Relaxed structures from a DFT study of BMe3 adsorbed on amorphous HfO2 with 6.7 OH per nm²

They can include metastable forms and reference structures, such as a clean host or a free molecule. Learned potentials proposed many of the starting structures, and made any amorphous part.

A slab (BC3H23Hf28O63), relaxed in r2SCAN+rVV10 with the first 49 atoms held:
118
Lattice="11.0452 0 0 -0.3012 10.8186 0 0 0 34" pbc="T T F"
H 3.936 6.808 5
O 4.146 7.473 5.655
H 0.503 1.544 6.021
H 2.618 3.776 6.006
O 1.034 0.885 6.479
O 1.971 3.436 6.627
H 6.892 8.544 6.691
O 1.544 9.102 6.869
O 9.528 8.735 7.066
Hf 3.057 7.979 7.209
H 4.377 10.627 7.22
O 2.018 6.307 7.3
O 4.565 9.685 7.311
O 6.901 8.257 7.61
Hf -0.088 9.996 7.559
O 10.165 4.413 7.75
Hf 2.333 1.742 7.914
O 4.261 1.958 7.916
Hf 1.026 4.792 7.981
H 6.879 6.044 7.958
O 9.872 0.572 8.287
O 6.962 5.309 8.578
O 7.571 2.533 8.751
Hf 8.725 8.243 8.782
O 1.72 0.124 8.932
Hf 5.617 9.168 9.042
O 1.548 3.061 9.13
Hf 8.717 4.309 9.109
O 3.958 7.954 9.117
Hf 5.618 2.347 9.356
O 9.403 6.454 9.389
O 10.53 9.066 9.431
O 5.564 0.263 9.567
Hf 8.797 1.012 9.78
O 7.66 9.826 9.836
O 0.983 5.385 9.872
O 5.046 4.194 9.951
O 6.887 7.56 9.973
O 9.74 2.813 10.215
Hf 6.206 5.764 10.69
O 1.466 8.172 10.661
Hf 0.733 10.249 10.7
Hf -0.152 6.857 10.828
Hf 0.517 3.438 10.92
O 7.726 4.499 10.956
O 4.279 2.079 11.061
O 6.846 1.814 11.203
Hf 3.387 7.977 11.179
O 5.192 9.052 11.168
O 9.957 0.17 11.256
O 0.983 1.477 11.333
O 4.174 6.115 11.328
O 2.796 10.18 11.55
Hf 5.161 0.301 11.639
O 10.29 5.037 11.584
Hf 4.023 4.003 11.766
O 9.404 8.101 11.814
Hf 7.387 8.687 11.755
O 2.085 3.878 12.157
O 6.756 6.869 12.464
O 6.701 10.451 12.502
Hf 7.471 3.123 12.605
O 5.773 4.26 12.6
O 0.448 9.902 12.726
O 0.403 6.859 12.907
Hf 10.781 1.065 12.979
O -0.076 3.152 13.21
O 3.02 8.114 13.243
O 8.85 1.732 13.28
O 4.435 0.142 13.533
Hf 10.239 5.142 13.567
O 8.278 4.71 13.803
Hf 10.165 8.605 13.78
Hf 2.247 10.087 13.757
H 5.744 4.963 13.863
O 7.901 8.73 13.891
O 3.197 5.214 13.999
O 1.564 1.228 14.063
O 6.534 1.862 14.051
Hf 7.902 0.135 14.162
Hf 1.857 3.326 14.155
O 3.897 2.879 14.259
O 9.613 10.522 14.349
Hf 7.475 6.654 14.367
Hf 1.927 6.801 14.368
O 9.49 6.816 14.591
O 0.75 5.037 14.812
O 5.836 5.404 14.786
O 0.991 8.625 14.852
Hf 4.905 1.353 15.074
O 3.109 10.702 15.705
O 6.541 0.009 15.761
Hf 4.187 4.696 15.784
O 2.377 3.581 16.231
O 2.951 6.466 16.162
O 6.88 7.353 16.239
H 6.175 10.024 16.296
H 9.626 8.485 16.472
H 2.516 10.743 16.461
O 5.082 2.857 16.567
H 6.134 6.836 16.613
H 1.7 4.117 16.662
H 8.45 9.799 16.687
H 3.142 6.924 16.985
C 8.85 8.883 17.139
H 5.618 2.884 17.361
O 4.961 5.583 17.424
H 9.072 5.974 17.385
B 7.736 7.803 17.578
H 5.639 5.275 18.028
H 9.388 9.215 18.033
C 8.406 6.434 18.126
H 6.16 9.357 18.199
H 7.674 5.668 18.421
C 6.626 8.433 18.574
H 5.808 7.741 18.804
H 9.015 6.622 19.017
H 7.087 8.705 19.53

A slab (BC3H23Hf28O63), relaxed in r2SCAN+rVV10 with the first 49 atoms held:
118
Lattice="11.0452 0 0 -0.3012 10.8186 0 0 0 34" pbc="T T F"
H 3.936 6.808 5
O 4.146 7.473 5.655
H 0.503 1.544 6.021
H 2.618 3.776 6.006
O 1.034 0.885 6.479
O 1.971 3.436 6.627
H 6.892 8.544 6.691
O 1.544 9.102 6.869
O 9.528 8.735 7.066
Hf 3.057 7.979 7.209
H 4.377 10.627 7.22
O 2.018 6.307 7.3
O 4.565 9.685 7.311
O 6.901 8.257 7.61
Hf -0.088 9.996 7.559
O 10.165 4.413 7.75
Hf 2.333 1.742 7.914
O 4.261 1.958 7.916
Hf 1.026 4.792 7.981
H 6.879 6.044 7.958
O 9.872 0.572 8.287
O 6.962 5.309 8.578
O 7.571 2.533 8.751
Hf 8.725 8.243 8.782
O 1.72 0.124 8.932
Hf 5.617 9.168 9.042
O 1.548 3.061 9.13
Hf 8.717 4.309 9.109
O 3.958 7.954 9.117
Hf 5.618 2.347 9.356
O 9.403 6.454 9.389
O 10.53 9.066 9.431
O 5.564 0.263 9.567
Hf 8.797 1.012 9.78
O 7.66 9.826 9.836
O 0.983 5.385 9.872
O 5.046 4.194 9.951
O 6.887 7.56 9.973
O 9.74 2.813 10.215
Hf 6.206 5.764 10.69
O 1.466 8.172 10.661
Hf 0.733 10.249 10.7
Hf -0.152 6.857 10.828
Hf 0.517 3.438 10.92
O 7.726 4.499 10.956
O 4.279 2.079 11.061
O 6.846 1.814 11.203
Hf 3.387 7.977 11.179
O 5.192 9.052 11.168
O 9.962 0.178 11.254
O 0.991 1.484 11.339
O 4.173 6.118 11.336
Hf 5.171 0.302 11.643
O 10.285 5.041 11.581
O 2.792 10.187 11.552
Hf 4.03 3.983 11.784
O 9.402 8.109 11.824
Hf 7.381 8.676 11.762
O 2.078 3.935 12.154
O 6.768 6.861 12.462
O 6.712 10.447 12.505
Hf 7.473 3.133 12.594
O 5.788 4.29 12.591
O 0.446 9.907 12.727
O 0.406 6.86 12.902
Hf 10.775 1.067 12.977
O -0.075 3.155 13.195
O 3.009 8.121 13.246
O 8.847 1.741 13.297
O 4.452 0.103 13.536
Hf 10.246 5.144 13.565
O 8.286 4.717 13.81
H 5.725 4.996 13.848
Hf 10.16 8.613 13.779
Hf 2.248 10.093 13.755
O 7.879 8.714 13.922
O 6.509 1.871 13.991
O 3.197 5.254 14.043
O 1.55 1.234 14.068
O 3.883 2.876 14.1
Hf 1.859 3.327 14.133
Hf 7.887 0.15 14.17
O 9.598 10.522 14.344
Hf 7.502 6.641 14.381
Hf 1.907 6.814 14.362
O 9.519 6.823 14.594
O 0.751 5.029 14.813
O 5.817 5.437 14.773
O 0.983 8.637 14.859
Hf 4.881 1.402 15.028
O 3.093 10.758 15.699
O 6.534 0.123 15.775
Hf 4.182 4.776 15.803
O 2.416 3.57 16.202
O 2.909 6.511 16.201
H 2.781 0.041 16.433
O 7.087 7.043 16.367
H 6.174 10.225 16.423
O 5.075 2.917 16.481
H 8.342 9.753 16.479
H 1.716 4.078 16.628
H 6.417 6.418 16.726
H 9.52 8.459 16.711
H 2.958 7.06 16.985
C 8.663 8.968 17.172
H 5.603 3.037 17.275
H 5.421 8.853 17.31
O 5.077 5.451 17.464
B 7.517 7.937 17.648
H 9.061 9.499 18.044
H 4.928 6.138 18.116
C 6.128 8.661 18.134
H 9.003 6.394 18.39
H 6.309 9.614 18.645
C 8.087 6.888 18.735
H 5.564 8.057 18.858
H 7.369 6.098 18.985
H 8.333 7.395 19.674

A slab (BC3H23Hf28O63), relaxed in r2SCAN+rVV10 with the first 49 atoms held:
118
Lattice="11.0452 0 0 -0.3012 10.8186 0 0 0 34" pbc="T T F"
H 3.936 6.808 5
O 4.146 7.473 5.655
H 0.503 1.544 6.021
H 2.618 3.776 6.006
O 1.034 0.885 6.479
O 1.971 3.436 6.627
H 6.892 8.544 6.691
O 1.544 9.102 6.869
O 9.528 8.735 7.066
Hf 3.057 7.979 7.209
H 4.377 10.627 7.22
O 2.018 6.307 7.3
O 4.565 9.685 7.311
O 6.901 8.257 7.61
Hf -0.088 9.996 7.559
O 10.165 4.413 7.75
Hf 2.333 1.742 7.914
O 4.261 1.958 7.916
Hf 1.026 4.792 7.981
H 6.879 6.044 7.958
O 9.872 0.572 8.287
O 6.962 5.309 8.578
O 7.571 2.533 8.751
Hf 8.725 8.243 8.782
O 1.72 0.124 8.932
Hf 5.617 9.168 9.042
O 1.548 3.061 9.13
Hf 8.717 4.309 9.109
O 3.958 7.954 9.117
Hf 5.618 2.347 9.356
O 9.403 6.454 9.389
O 10.53 9.066 9.431
O 5.564 0.263 9.567
Hf 8.797 1.012 9.78
O 7.66 9.826 9.836
O 0.983 5.385 9.872
O 5.046 4.194 9.951
O 6.887 7.56 9.973
O 9.74 2.813 10.215
Hf 6.206 5.764 10.69
O 1.466 8.172 10.661
Hf 0.733 10.249 10.7
Hf -0.152 6.857 10.828
Hf 0.517 3.438 10.92
O 7.726 4.499 10.956
O 4.279 2.079 11.061
O 6.846 1.814 11.203
Hf 3.387 7.977 11.179
O 5.192 9.052 11.168
O 9.963 0.162 11.258
O 0.984 1.478 11.338
O 4.174 6.114 11.33
Hf 5.155 0.299 11.634
O 10.294 5.04 11.591
O 2.798 10.178 11.551
Hf 7.384 8.697 11.746
Hf 4.027 4 11.769
O 9.406 8.092 11.792
O 2.088 3.881 12.16
O 6.738 6.885 12.469
O 6.69 10.459 12.493
Hf 7.483 3.129 12.604
O 5.777 4.249 12.603
O 0.452 9.904 12.729
O 0.388 6.872 12.919
Hf 10.791 1.062 12.987
O 8.86 1.723 13.244
O -0.072 3.155 13.215
O 3.015 8.111 13.244
O 4.437 0.152 13.532
Hf 10.224 5.153 13.576
O 8.284 4.694 13.808
Hf 10.156 8.597 13.753
O 7.943 8.764 13.838
Hf 2.25 10.087 13.761
H 5.792 4.875 13.912
O 3.199 5.213 14.019
Hf 7.915 0.135 14.144
O 1.572 1.227 14.068
O 6.572 1.875 14.096
Hf 1.859 3.327 14.158
O 3.903 2.864 14.268
Hf 7.42 6.697 14.382
Hf 1.923 6.805 14.375
O 9.629 10.521 14.39
O 9.462 6.837 14.626
O 0.742 5.044 14.818
O 5.873 5.319 14.831
O 0.991 8.624 14.862
Hf 4.928 1.343 15.078
H 9.451 2.686 15.558
O 3.116 10.694 15.708
O 6.246 10.717 15.714
Hf 4.183 4.694 15.8
O 6.635 7.654 15.954
H 6.146 9.79 16.003
O 2.374 3.565 16.235
O 2.922 6.451 16.186
H 10.908 2.257 16.503
H 6.035 7.153 16.529
H 2.513 10.756 16.454
C 9.879 2.619 16.566
O 5.064 2.832 16.592
H 7.539 4.202 16.607
H 1.699 4.095 16.675
H 3.14 6.924 16.992
H 9.294 1.828 17.062
H 5.563 2.87 17.409
B 9.647 3.948 17.367
C 8.199 4.558 17.401
H 0.177 5.391 17.442
H 8.194 5.654 17.422
O 4.927 5.575 17.463
H 5.731 5.271 17.891
C 10.794 4.667 18.154
H 7.768 4.251 18.368
H 0.562 4.013 18.48
H 10.451 5.263 19.002
